Relaxed structures: P63/mmc V2AlC(10-10) on P63mc AlN(10-10)

2 cells of V2AlC(10-10) on 5 of AlN(10-10), with [1-210] along [1-21-3]; the film is strained by +3.4% and −1.2% in the plane and +0.0% along its normal. The learned potential PET-MAD placed the film on the substrate, for up to three pairs of terminations. DFT then relaxed up to 6 Å on each side of the interface, with the rest of the substrate held and the rest of the film rigid, and the same atoms of each slab alone.

The interface (90 Al, 20 C, 70 N and 40 V atoms), relaxed in r2SCAN+rVV10:
220
Lattice="3.1016 4.9718 0 -12.4063 4.9718 0 0 0 44.8" pbc="T T F"
N -6.205 3.088 6.955
N -3.103 3.088 6.955
N -0.002 3.088 6.955
N -9.306 8.06 6.955
N -6.205 8.06 6.955
Al -9.308 4.838 7.151
Al -6.206 4.838 7.151
Al -3.104 4.838 7.151
Al -0.003 4.838 7.151
Al -9.308 9.81 7.151
Al -4.653 2.504 7.721
Al -1.552 2.504 7.721
Al 1.55 2.504 7.721
Al -7.755 7.476 7.721
Al -4.653 7.476 7.721
N -10.858 5.576 7.784
N -7.757 5.576 7.784
N -4.655 5.576 7.784
N -1.553 5.576 7.784
N 1.548 5.576 7.784
N -4.654 3.065 9.594
N -1.552 3.065 9.594
N 1.55 3.065 9.594
Al -10.857 4.949 9.63
Al -7.755 4.949 9.63
Al -4.654 4.949 9.63
Al -1.552 4.949 9.63
Al 1.55 4.949 9.63
N -7.755 8.037 9.594
N -4.654 8.037 9.594
N -0.002 0.586 10.481
Al -6.204 2.49 10.477
Al -3.103 2.49 10.477
Al -0.001 2.49 10.477
N -9.306 5.558 10.481
N -6.205 5.558 10.481
N -3.103 5.558 10.481
N -0.002 5.558 10.481
Al -9.306 7.461 10.477
Al -6.204 7.461 10.477
N -6.203 3.066 12.275
N -3.102 3.066 12.275
N 0 3.066 12.275
Al -9.305 4.963 12.275
Al -6.203 4.963 12.275
Al -3.102 4.963 12.275
Al 0 4.963 12.275
N -9.305 8.038 12.275
N -6.203 8.038 12.275
Al -9.305 9.935 12.275
Al -4.652 2.478 13.171
Al -1.551 2.478 13.171
N -10.856 5.552 13.171
N -7.754 5.552 13.171
N -4.652 5.552 13.171
N -1.551 5.552 13.171
N 1.551 5.552 13.171
Al -10.856 7.449 13.171
Al -7.754 7.449 13.171
Al -4.652 7.449 13.171
N -4.652 3.066 14.961
N -1.551 3.066 14.961
N 1.551 3.066 14.961
Al -10.856 4.963 14.961
Al -7.754 4.963 14.961
Al -4.652 4.963 14.961
Al -1.551 4.963 14.961
Al 1.551 4.963 14.961
N -7.754 8.038 14.961
N -4.652 8.038 14.961
N 0 0.58 15.857
Al -3.102 2.478 15.857
Al 0 2.478 15.857
N -9.305 5.552 15.857
N -6.203 5.552 15.857
N -3.102 5.552 15.857
N 0 5.552 15.857
Al -9.305 7.449 15.857
Al -6.203 7.449 15.857
Al -3.102 7.449 15.857
N -6.203 3.066 17.647
N -3.102 3.066 17.647
N 0 3.066 17.647
Al -9.305 4.963 17.647
Al -6.203 4.963 17.647
Al -3.102 4.963 17.647
Al 0 4.963 17.647
N -9.305 8.038 17.647
N -6.203 8.038 17.647
Al -9.305 9.935 17.647
Al -4.652 2.478 18.543
Al -1.551 2.478 18.543
N -10.856 5.552 18.543
N -7.754 5.552 18.543
N -4.652 5.552 18.543
N -1.551 5.552 18.543
N 1.551 5.552 18.543
Al -10.856 7.449 18.543
Al -7.754 7.449 18.543
Al -4.652 7.449 18.543
N -4.663 3.093 20.337
N -1.563 3.075 20.327
N 1.563 3.064 20.327
Al -10.836 4.943 20.321
Al -1.572 4.976 20.322
Al 1.547 4.961 20.314
N -7.745 8.021 20.343
Al -7.746 4.963 20.36
Al -4.656 4.996 20.362
N -4.652 8.03 20.372
N 0.016 0.569 21.164
Al -3.124 2.502 21.21
Al 0 2.455 21.16
N -9.314 5.525 21.248
N -0.019 5.581 21.164
Al -9.293 7.406 21.209
Al -6.184 2.503 21.267
N -6.206 5.545 21.267
N -3.086 5.579 21.252
Al -6.212 7.435 21.267
N -0.002 3.093 22.922
Al -0.016 4.974 22.92
Al -9.304 9.894 22.93
N -3.135 3.139 23.014
N -9.29 8.02 23.006
N -6.176 3.095 23.134
Al -9.255 4.991 23.102
Al -3.127 5.025 23.083
N -6.213 8.074 23.112
Al -6.214 5.015 23.156
N -1.551 0.628 23.62
Al -1.569 2.483 23.756
Al -10.869 7.425 23.795
Al -4.65 7.365 23.789
N -10.911 5.536 23.863
N -7.76 5.617 23.916
N -4.644 5.595 23.908
N -1.5 5.617 23.894
Al -4.608 2.542 24.012
Al -7.766 7.412 23.951
Al 1.542 5.385 25.472
Al -0.004 3.02 25.84
V -11.217 5.404 25.77
V -1.195 5.474 25.78
V -2.516 2.932 26.25
V -9.863 7.999 26.264
C -4.472 2.434 26.38
C -7.929 8.453 26.393
C -2.826 4.882 26.629
C -9.596 6.011 26.634
V -9.527 4.226 27.492
V -4.461 4.19 27.48
V -7.954 6.689 27.48
V -2.881 6.657 27.497
Al -0.781 1.602 27.815
Al 0.785 4.292 27.871
V -3.393 1.751 28.251
Al -6.99 4.199 28.272
V -1.791 4.174 28.331
V -10.623 6.684 28.334
Al -5.421 6.68 28.27
V -9.029 9.117 28.278
C -3.537 3.593 29.141
C -10.417 4.792 29.145
C -1.99 6.082 29.143
C -8.877 7.273 29.147
V -5.223 2.955 29.988
V -8.737 5.433 29.994
V -3.674 5.438 29.989
V -7.191 7.918 29.985
Al -0.009 2.941 30.088
Al 1.55 5.446 30.121
V -2.571 2.954 30.765
V -11.388 5.419 30.771
Al -6.205 5.437 30.782
V -1.026 5.447 30.768
V -9.849 7.915 30.765
Al -4.655 7.921 30.778
C -4.27 2.328 31.632
C -2.719 4.813 31.632
C -9.697 6.056 31.63
C -8.146 8.541 31.63
Al -0.778 1.706 32.463
V -9.542 4.197 32.465
V -4.423 4.188 32.468
Al 0.773 4.192 32.463
V -7.991 6.683 32.465
V -2.872 6.674 32.468
V -3.315 1.714 33.262
Al -6.979 4.192 33.25
V -1.764 4.2 33.262
V -10.65 6.669 33.26
Al -5.428 6.678 33.25
V -9.1 9.154 33.26
C -3.455 3.567 34.094
C -10.51 4.817 34.092
C -1.904 6.053 34.094
C -8.959 7.303 34.092
Al 0 2.949 34.949
V -5.186 2.963 34.932
V -8.776 5.422 34.925
V -3.636 5.449 34.932
Al 1.551 5.435 34.949
V -7.226 7.908 34.925
V -2.549 3 35.74
V -11.409 5.379 35.744
Al -6.201 5.435 35.659
V -0.998 5.486 35.74
V -9.858 7.865 35.744
Al -4.651 7.921 35.659
C -4.14 2.295 36.678
C -2.589 4.781 36.678
C -9.816 6.084 36.678
C -8.265 8.57 36.678
V -9.562 4.167 37.177
V -4.393 4.215 37.18
V -8.011 6.653 37.177
V -2.843 6.701 37.18
Al -6.977 4.192 37.963
Al -5.427 6.678 37.963

The strained slab of P63/mmc V2AlC(10-10) alone (20 Al, 20 C and 40 V atoms), relaxed in r2SCAN+rVV10:
80
Lattice="3.1016 4.9718 0 -12.4063 4.9718 0 0 0 25.92" pbc="T T F"
Al -0.012 2.975 6.51
Al 1.539 5.461 6.509
V -2.541 2.936 7.382
V -0.99 5.422 7.382
V -11.44 5.5 7.381
V -9.889 7.985 7.381
C -4.361 2.376 7.868
C -2.81 4.862 7.868
C -9.62 6.059 7.867
C -8.069 8.545 7.867
V -4.407 4.159 8.804
V -9.574 4.276 8.803
V -2.856 6.644 8.804
V -8.024 6.762 8.803
Al -0.789 1.731 8.954
Al 0.762 4.217 8.954
Al -6.991 4.217 9.562
Al -5.44 6.703 9.562
V -3.356 1.736 9.666
V -1.805 4.222 9.666
V -10.628 6.698 9.665
V -9.077 9.184 9.665
C -3.533 3.607 10.485
C -10.449 4.827 10.483
C -1.983 6.093 10.485
C -8.899 7.313 10.483
V -5.225 2.969 11.311
Al -0.013 2.974 11.34
V -8.758 5.465 11.31
V -3.674 5.455 11.311
Al 1.537 5.46 11.34
V -7.207 7.951 11.31
V -2.569 2.977 12.113
V -11.415 5.457 12.111
Al -6.216 5.461 12.095
V -1.019 5.463 12.113
V -9.864 7.942 12.111
Al -4.665 7.946 12.095
C -4.279 2.353 12.96
C -2.728 4.839 12.96
C -9.706 6.081 12.957
C -8.155 8.567 12.957
Al -0.787 1.732 13.79
V -9.551 4.222 13.792
V -4.432 4.214 13.795
Al 0.764 4.218 13.79
V -8 6.708 13.792
V -2.881 6.7 13.795
V -3.324 1.74 14.589
Al -6.988 4.218 14.578
V -1.773 4.226 14.589
V -10.659 6.694 14.587
Al -5.437 6.704 14.578
V -9.109 9.18 14.587
C -3.464 3.592 15.421
C -10.519 4.843 15.419
C -1.913 6.078 15.421
C -8.968 7.329 15.419
V -5.196 2.989 16.259
Al -0.009 2.974 16.276
V -8.785 5.447 16.252
V -3.645 5.475 16.259
Al 1.542 5.46 16.276
V -7.235 7.933 16.252
Al -6.211 5.461 16.986
Al -4.66 7.947 16.986
V -2.558 3.025 17.067
V -11.418 5.405 17.071
V -1.008 5.511 17.067
V -9.867 7.891 17.071
C -4.149 2.321 18.005
C -2.598 4.807 18.005
C -9.825 6.109 18.006
C -8.274 8.595 18.006
V -9.571 4.193 18.504
V -4.402 4.241 18.507
V -8.02 6.678 18.504
V -2.852 6.727 18.507
Al -6.986 4.218 19.29
Al -5.436 6.704 19.29
